Relaxed structures from a DFT study of Te on Si's site at the Lomer edge dislocation in Si (Fd-3m)

They can include metastable forms and reference structures, such as a clean host or a free molecule. Learned potentials proposed many of the starting structures, and made any amorphous part.

The defect in the dipole's cell (Si559Te, charge -2), relaxed in r2SCAN:
560
Lattice="19.118 -19.3038 -1.9265 19.1181 19.3038 1.9234 0 0 15.3992" pbc="T T T"
Si 19.207 -17.247 0
Si 21.224 -15.864 -0.002
Si 17.394 -15.842 -0.001
Si 15.894 -11.685 -0.002
Si 19.634 -11.739 -0.003
Si 23.48 -11.73 -0.003
Si 12.125 -11.561 -0.001
Si 25.461 -10.364 -0.003
Si 14.05 -10.297 -0.002
Si 17.785 -10.322 -0.002
Si 21.561 -10.346 -0.003
Si 8.282 -6.473 0
Si 12.124 -6.472 -0.001
Si 15.836 -6.307 -0.001
Si 19.537 -6.197 -0.001
Si 23.39 -6.174 0
Si 31.319 -6.078 0.026
Si 27.373 -6.026 -0.016
Si 10.203 -5.238 -0.001
Si 6.499 -5.023 -0.001
Si 13.907 -5.02 -0.001
Si 17.589 -4.811 -0.002
Si 21.396 -4.799 0
Si 25.287 -4.748 0.013
Si 33.363 -4.747 0.003
Si 29.396 -4.625 0.028
Si 9.014 -1.243 -0.001
Si 11.396 -1.239 0
Si 5.424 -0.763 0
Si 14.98 -0.759 -0.001
Si 1.555 -0.707 0.001
Si 18.821 -0.703 0.002
Si 22.649 -0.664 0.017
Si 35.925 -0.666 0
Si 31.989 -0.556 0.003
Si 26.499 -0.382 0.187
Si 18.855 -18.592 1.924
Si 17.583 -14.486 1.923
Si 21.403 -14.493 1.923
Si 19.536 -13.107 1.922
Si 23.406 -13.133 1.922
Si 15.822 -13.001 1.922
Si 10.198 -9.014 1.925
Si 14.055 -9.011 1.924
Si 17.788 -8.986 1.924
Si 21.559 -8.957 1.923
Si 25.462 -8.926 1.919
Si 29.319 -8.925 1.923
Si 8.266 -7.749 1.925
Si 12.131 -7.748 1.924
Si 15.899 -7.622 1.924
Si 19.635 -7.565 1.924
Si 23.479 -7.573 1.926
Si 27.391 -7.473 1.917
Si 10.205 -3.991 1.924
Si 6.592 -3.721 1.924
Si 13.818 -3.716 1.924
Si 17.399 -3.456 1.923
Si 21.206 -3.434 1.925
Si 25.136 -3.34 1.927
Si 33.476 -3.345 1.925
Si 29.324 -3.111 1.914
Si 8.515 -2.477 1.924
Si 11.893 -2.475 1.924
Si 4.995 -2.097 1.925
Si 15.417 -2.093 1.923
Si 19.204 -2.045 1.923
Si 23.045 -2.019 1.928
Si 35.579 -2.019 1.924
Si 27.037 -1.905 1.943
Si 31.579 -1.899 1.926
Si 7.95 1.898 1.924
Si 12.449 1.9 1.925
Si 3.948 2.024 1.925
Si 16.429 2.032 1.925
Si 20.265 2.065 1.93
Si 34.525 2.099 1.924
Si 27.6 2.482 1.932
Si 30.986 2.46 1.917
Si 10.203 3.115 1.924
Si 6.054 3.345 1.924
Si 14.339 3.353 1.925
Si 18.268 3.448 1.926
Si 22.058 3.493 1.936
Si 25.67 3.72 1.924
Si 32.912 3.708 1.919
Si 29.302 3.985 1.921
Si 8.265 7.487 1.924
Si 12.129 7.485 1.925
Si 16.029 7.571 1.925
Si 19.861 7.574 1.926
Si 23.603 7.624 1.925
Si 27.376 7.744 1.924
Si 10.201 8.931 1.925
Si 14.058 8.933 1.926
Si 17.943 8.964 1.926
Si 21.714 8.986 1.924
Si 25.451 9.008 1.924
Si 29.31 9.008 1.923
Si 23.69 12.993 1.924
Si 16.128 13.131 1.93
Si 19.988 13.107 1.926
Si 18.128 14.496 1.926
Si 21.939 14.488 1.924
Si 24.027 2.14 1.96
Si 19.204 -17.247 3.848
Si 21.223 -15.864 3.847
Si 17.392 -15.843 3.848
Si 15.893 -11.687 3.849
Si 19.634 -11.739 3.848
Si 23.482 -11.728 3.846
Si 12.126 -11.562 3.849
Si 25.462 -10.361 3.846
Si 14.051 -10.297 3.849
Si 17.784 -10.324 3.848
Si 21.56 -10.346 3.848
Si 8.28 -6.472 3.849
Si 12.124 -6.471 3.849
Si 15.837 -6.307 3.848
Si 19.541 -6.196 3.848
Si 23.399 -6.169 3.847
Si 27.352 -6.035 3.845
Si 31.276 -6.042 3.846
Si 10.202 -5.238 3.849
Si 6.496 -5.023 3.849
Si 13.908 -5.02 3.849
Si 17.592 -4.812 3.847
Si 21.403 -4.803 3.848
Si 25.292 -4.742 3.848
Si 33.337 -4.742 3.849
Si 29.315 -4.573 3.846
Si 9.014 -1.243 3.848
Si 11.397 -1.239 3.849
Si 5.42 -0.764 3.85
Si 14.988 -0.761 3.848
Si 18.841 -0.707 3.849
Si 35.909 -0.666 3.849
Si 7.556 0.546 3.849
Si 12.855 0.552 3.848
Si 3.612 0.67 3.849
Si 16.788 0.684 3.849
Si 20.645 0.72 3.848
Si 34.098 0.765 3.848
Si 28.105 1.233 3.848
Si 30.49 1.233 3.848
Si 10.198 4.578 3.849
Si 6.18 4.744 3.849
Si 14.209 4.748 3.85
Si 33.01 5.014 3.845
Si 29.305 5.232 3.848
Si 8.241 6.04 3.849
Si 12.157 6.043 3.85
Si 23.662 6.309 3.849
Si 27.382 6.466 3.847
Si 31.228 6.466 3.847
Si 21.725 10.321 3.85
Si 25.459 10.292 3.849
Si 23.616 11.68 3.849
Si 22.127 15.845 3.849
Si 20.317 17.252 3.849
Si 1.548 -0.708 3.85
Si 22.694 -0.674 3.852
Si 26.629 -0.543 3.858
Si 31.961 -0.546 3.85
Si 24.491 0.773 3.852
Si 18.089 4.814 3.851
Si 21.889 4.837 3.859
Si 25.592 5.022 3.85
Si 16.1 6.175 3.851
Si 19.946 6.213 3.853
Si 14.071 10.35 3.862
Si 17.953 10.352 3.851
Si 16.039 11.732 3.854
Si 19.881 11.741 3.851
Si 12.159 11.789 3.867
Si 18.301 15.869 3.85
Si 18.855 -18.592 5.772
Si 17.583 -14.486 5.772
Si 21.404 -14.492 5.772
Si 19.536 -13.108 5.772
Si 23.407 -13.132 5.771
Si 15.822 -13.001 5.775
Si 10.197 -9.014 5.774
Si 14.055 -9.011 5.773
Si 17.788 -8.985 5.773
Si 21.561 -8.955 5.772
Si 25.457 -8.928 5.772
Si 29.313 -8.922 5.772
Si 8.265 -7.748 5.774
Si 12.13 -7.748 5.773
Si 15.899 -7.622 5.773
Si 19.636 -7.565 5.772
Si 23.48 -7.569 5.772
Si 27.384 -7.479 5.773
Si 10.205 -3.991 5.773
Si 6.592 -3.72 5.774
Si 13.819 -3.716 5.773
Si 17.402 -3.456 5.772
Si 21.214 -3.434 5.772
Si 25.152 -3.344 5.772
Si 33.463 -3.342 5.773
Si 29.307 -3.111 5.774
Si 8.515 -2.477 5.773
Si 11.894 -2.475 5.774
Si 4.993 -2.098 5.774
Si 15.419 -2.094 5.772
Si 19.21 -2.048 5.773
Si 23.058 -2.025 5.773
Si 35.571 -2.021 5.772
Si 27.049 -1.902 5.773
Si 31.565 -1.898 5.773
Si 7.95 1.898 5.773
Si 12.452 1.898 5.773
Si 3.946 2.024 5.774
Si 16.435 2.031 5.772
Si 20.278 2.058 5.772
Si 24.063 2.107 5.773
Si 34.522 2.099 5.772
Si 27.606 2.472 5.772
Si 30.99 2.47 5.773
Si 10.204 3.114 5.773
Si 6.054 3.344 5.773
Si 14.342 3.351 5.774
Si 18.277 3.443 5.772
Si 22.083 3.47 5.773
Si 25.679 3.713 5.772
Si 32.915 3.714 5.772
Si 29.3 3.983 5.773
Si 8.264 7.487 5.774
Si 12.128 7.486 5.775
Si 16.031 7.567 5.78
Si 19.858 7.578 5.774
Si 23.606 7.624 5.773
Si 27.378 7.742 5.773
Si 10.198 8.932 5.775
Si 14.062 8.925 5.783
Si 17.941 8.966 5.776
Si 21.716 8.985 5.774
Si 25.454 9.007 5.773
Si 29.311 9.007 5.773
Si 23.686 12.995 5.773
Si 16.111 13.138 5.776
Si 19.979 13.111 5.774
Si 18.114 14.498 5.774
Si 21.932 14.488 5.773
Si 19.207 -17.246 7.696
Si 21.224 -15.864 7.696
Si 17.394 -15.842 7.697
Si 15.894 -11.686 7.699
Si 19.634 -11.74 7.697
Si 23.481 -11.729 7.697
Si 12.125 -11.561 7.699
Si 25.462 -10.361 7.698
Si 14.05 -10.297 7.698
Si 17.785 -10.323 7.698
Si 21.56 -10.346 7.696
Si 8.28 -6.472 7.699
Si 12.124 -6.471 7.698
Si 15.837 -6.306 7.698
Si 19.54 -6.196 7.697
Si 23.399 -6.168 7.697
Si 27.352 -6.035 7.701
Si 31.276 -6.041 7.7
Si 10.202 -5.238 7.698
Si 6.496 -5.023 7.698
Si 13.907 -5.02 7.698
Si 17.592 -4.812 7.697
Si 21.403 -4.803 7.696
Si 25.292 -4.741 7.697
Si 33.337 -4.742 7.697
Si 29.314 -4.572 7.701
Si 9.014 -1.243 7.698
Si 11.397 -1.239 7.698
Si 5.42 -0.764 7.699
Si 14.988 -0.76 7.697
Si 1.547 -0.708 7.699
Si 18.841 -0.707 7.696
Si 22.694 -0.674 7.693
Si 35.909 -0.666 7.696
Si 26.628 -0.543 7.687
Si 31.961 -0.546 7.696
Si 7.556 0.546 7.698
Si 12.855 0.552 7.698
Si 3.612 0.67 7.698
Si 16.788 0.684 7.697
Si 20.644 0.721 7.696
Si 24.491 0.773 7.693
Si 34.098 0.765 7.696
Si 28.105 1.233 7.698
Si 30.49 1.233 7.699
Si 10.198 4.577 7.698
Si 6.18 4.743 7.698
Si 14.209 4.747 7.698
Si 18.094 4.809 7.696
Si 21.89 4.836 7.687
Si 25.593 5.021 7.695
Si 33.01 5.013 7.7
Si 29.306 5.231 7.698
Si 8.241 6.039 7.698
Si 12.156 6.042 7.698
Si 16.106 6.165 7.697
Si 19.948 6.211 7.693
Si 23.663 6.308 7.696
Si 27.382 6.465 7.698
Si 31.228 6.465 7.698
Si 21.721 10.323 7.697
Si 25.458 10.293 7.697
Si 14.054 10.37 7.699
Si 17.947 10.355 7.699
Si 16.032 11.738 7.7
Si 19.876 11.743 7.698
Si 23.614 11.681 7.697
Si 12.133 11.822 7.699
Si 22.124 15.845 7.698
Si 18.296 15.869 7.699
Si 20.313 17.252 7.698
Si 18.863 -18.59 9.621
Si 17.582 -14.486 9.623
Si 21.403 -14.493 9.622
Si 19.536 -13.108 9.622
Si 23.406 -13.133 9.621
Si 15.822 -13.001 9.624
Si 10.197 -9.014 9.623
Si 14.055 -9.011 9.623
Si 17.788 -8.985 9.622
Si 21.559 -8.957 9.621
Si 25.461 -8.927 9.625
Si 29.319 -8.926 9.621
Si 8.265 -7.749 9.623
Si 12.13 -7.748 9.623
Si 15.899 -7.622 9.622
Si 19.636 -7.565 9.621
Si 23.479 -7.573 9.618
Si 27.391 -7.473 9.628
Si 10.204 -3.991 9.623
Si 6.592 -3.721 9.623
Si 13.818 -3.716 9.623
Si 17.398 -3.456 9.622
Si 21.206 -3.433 9.62
Si 25.135 -3.339 9.618
Si 33.476 -3.345 9.622
Si 29.323 -3.11 9.634
Si 8.515 -2.477 9.622
Si 11.893 -2.475 9.623
Si 4.995 -2.097 9.624
Si 15.416 -2.093 9.622
Si 19.204 -2.045 9.622
Si 23.045 -2.019 9.618
Si 35.579 -2.019 9.621
Si 27.036 -1.904 9.602
Si 31.578 -1.899 9.62
Si 7.95 1.898 9.623
Si 12.449 1.899 9.622
Si 3.948 2.024 9.623
Si 16.429 2.032 9.62
Si 20.266 2.064 9.616
Si 24.027 2.14 9.585
Si 34.525 2.099 9.62
Si 27.6 2.481 9.613
Si 30.986 2.46 9.63
Si 10.203 3.115 9.622
Si 6.054 3.345 9.622
Si 14.339 3.352 9.622
Si 18.27 3.446 9.621
Si 22.058 3.493 9.61
Si 25.67 3.719 9.621
Si 32.912 3.708 9.626
Si 29.302 3.985 9.625
Si 8.264 7.486 9.622
Si 12.128 7.485 9.622
Si 16.032 7.565 9.617
Si 19.862 7.572 9.62
Si 23.604 7.624 9.62
Si 27.376 7.744 9.621
Si 10.198 8.932 9.623
Si 14.063 8.925 9.615
Si 17.944 8.962 9.621
Si 21.715 8.985 9.62
Si 25.452 9.007 9.622
Si 29.31 9.008 9.622
Si 23.686 12.994 9.622
Si 16.111 13.138 9.624
Si 19.979 13.11 9.623
Si 18.114 14.498 9.623
Si 21.932 14.488 9.623
Si 26.498 -0.381 11.358
Si 19.205 -17.247 11.548
Si 21.223 -15.864 11.547
Si 17.392 -15.843 11.547
Si 15.894 -11.685 11.548
Si 19.634 -11.739 11.547
Si 23.48 -11.73 11.546
Si 12.125 -11.56 11.548
Si 25.461 -10.364 11.547
Si 14.05 -10.297 11.548
Si 17.785 -10.322 11.548
Si 21.561 -10.346 11.546
Si 8.282 -6.473 11.548
Si 12.124 -6.471 11.547
Si 15.836 -6.307 11.547
Si 19.537 -6.197 11.545
Si 23.39 -6.175 11.544
Si 31.319 -6.077 11.52
Si 10.202 -5.238 11.548
Si 6.499 -5.023 11.548
Si 13.907 -5.02 11.547
Si 17.589 -4.811 11.547
Si 21.396 -4.799 11.545
Si 25.286 -4.748 11.531
Si 33.364 -4.748 11.543
Si 29.395 -4.625 11.519
Si 9.014 -1.243 11.547
Si 11.395 -1.239 11.548
Si 5.424 -0.763 11.548
Si 14.98 -0.76 11.546
Si 1.555 -0.707 11.548
Si 18.821 -0.703 11.544
Si 22.649 -0.664 11.53
Si 35.925 -0.666 11.545
Si 31.988 -0.555 11.543
Si 7.557 0.547 11.548
Si 12.85 0.553 11.547
Si 3.615 0.67 11.548
Si 16.777 0.687 11.546
Si 20.618 0.732 11.543
Si 24.395 0.839 11.517
Si 34.111 0.764 11.545
Si 10.198 4.577 11.547
Si 6.18 4.743 11.548
Si 14.209 4.748 11.547
Si 18.089 4.814 11.547
Si 21.89 4.836 11.543
Si 25.588 5.026 11.544
Si 33.009 5.014 11.548
Si 29.302 5.235 11.548
Si 8.241 6.04 11.547
Si 12.157 6.043 11.547
Si 16.1 6.175 11.547
Si 19.947 6.211 11.546
Si 23.658 6.312 11.546
Si 27.379 6.468 11.547
Si 31.227 6.466 11.547
Si 14.071 10.349 11.536
Si 17.954 10.349 11.545
Si 21.724 10.32 11.546
Si 25.459 10.292 11.546
Si 16.04 11.731 11.544
Si 19.881 11.741 11.546
Si 23.615 11.68 11.546
Si 12.159 11.789 11.532
Si 22.127 15.845 11.547
Si 18.301 15.869 11.548
Si 20.317 17.252 11.547
Si 27.372 -6.026 11.561
Si 30.494 1.213 11.555
Si 28.103 1.26 11.551
Si 18.863 -18.59 13.475
Si 17.582 -14.487 13.472
Si 21.403 -14.494 13.472
Si 19.536 -13.108 13.472
Si 23.406 -13.133 13.471
Si 15.822 -13.001 13.472
Si 10.197 -9.013 13.473
Si 14.055 -9.01 13.473
Si 17.789 -8.984 13.472
Si 21.56 -8.956 13.472
Si 25.459 -8.93 13.472
Si 29.321 -8.926 13.472
Si 8.265 -7.749 13.474
Si 12.13 -7.748 13.473
Si 15.9 -7.621 13.473
Si 19.637 -7.563 13.472
Si 23.481 -7.571 13.472
Si 27.39 -7.483 13.472
Si 10.204 -3.992 13.473
Si 6.599 -3.723 13.473
Si 13.811 -3.718 13.473
Si 17.378 -3.458 13.472
Si 21.149 -3.44 13.472
Si 24.878 -3.431 13.472
Si 29.8 -3.363 13.474
Si 33.593 -3.364 13.473
Si 8.517 -2.477 13.473
Si 11.889 -2.475 13.473
Si 5.006 -2.097 13.474
Si 15.404 -2.092 13.472
Si 19.17 -2.038 13.472
Si 22.943 -1.991 13.473
Si 35.648 -2.024 13.472
Si 31.746 -1.931 13.473
Te 26.942 -1.85 13.472
Si 7.95 1.898 13.473
Si 12.449 1.9 13.473
Si 3.947 2.024 13.473
Si 16.428 2.033 13.472
Si 20.264 2.065 13.472
Si 24.033 2.139 13.473
Si 34.522 2.099 13.472
Si 27.59 2.488 13.472
Si 30.981 2.464 13.473
Si 10.203 3.115 13.473
Si 6.054 3.345 13.472
Si 14.338 3.353 13.473
Si 18.268 3.449 13.473
Si 22.059 3.49 13.473
Si 25.664 3.728 13.472
Si 32.91 3.709 13.472
Si 29.296 3.987 13.473
Si 8.265 7.486 13.473
Si 12.129 7.485 13.473
Si 16.029 7.571 13.473
Si 19.861 7.574 13.472
Si 23.603 7.624 13.472
Si 27.375 7.744 13.472
Si 10.201 8.93 13.473
Si 14.058 8.932 13.472
Si 17.943 8.964 13.473
Si 21.714 8.986 13.472
Si 25.451 9.008 13.472
Si 29.31 9.008 13.472
Si 23.69 12.993 13.471
Si 16.129 13.13 13.468
Si 19.988 13.107 13.471
Si 18.128 14.496 13.472
Si 21.939 14.488 13.472
Si 7.557 0.547 15.399
Si 12.85 0.553 15.398
Si 3.616 0.67 15.399
Si 16.777 0.688 15.399
Si 20.618 0.732 15.402
Si 24.396 0.838 15.427
Si 34.112 0.764 15.398
Si 30.494 1.212 15.391
Si 28.103 1.26 15.393
Si 10.198 4.577 15.398
Si 6.18 4.743 15.398
Si 14.209 4.747 15.399
Si 18.09 4.813 15.399
Si 21.89 4.836 15.402
Si 25.588 5.026 15.401
Si 33.009 5.015 15.396
Si 29.302 5.235 15.397
Si 8.241 6.04 15.398
Si 12.157 6.043 15.399
Si 16.101 6.174 15.399
Si 19.947 6.212 15.399
Si 23.659 6.312 15.398
Si 27.379 6.468 15.398
Si 31.227 6.466 15.396
Si 21.723 10.321 15.398
Si 25.458 10.293 15.398
Si 14.06 10.365 15.399
Si 17.952 10.352 15.399
Si 16.038 11.736 15.399
Si 19.879 11.743 15.398
Si 23.615 11.681 15.397
Si 12.144 11.816 15.399
Si 22.146 15.843 15.398
Si 18.35 15.861 15.399
Si 20.344 17.251 15.398
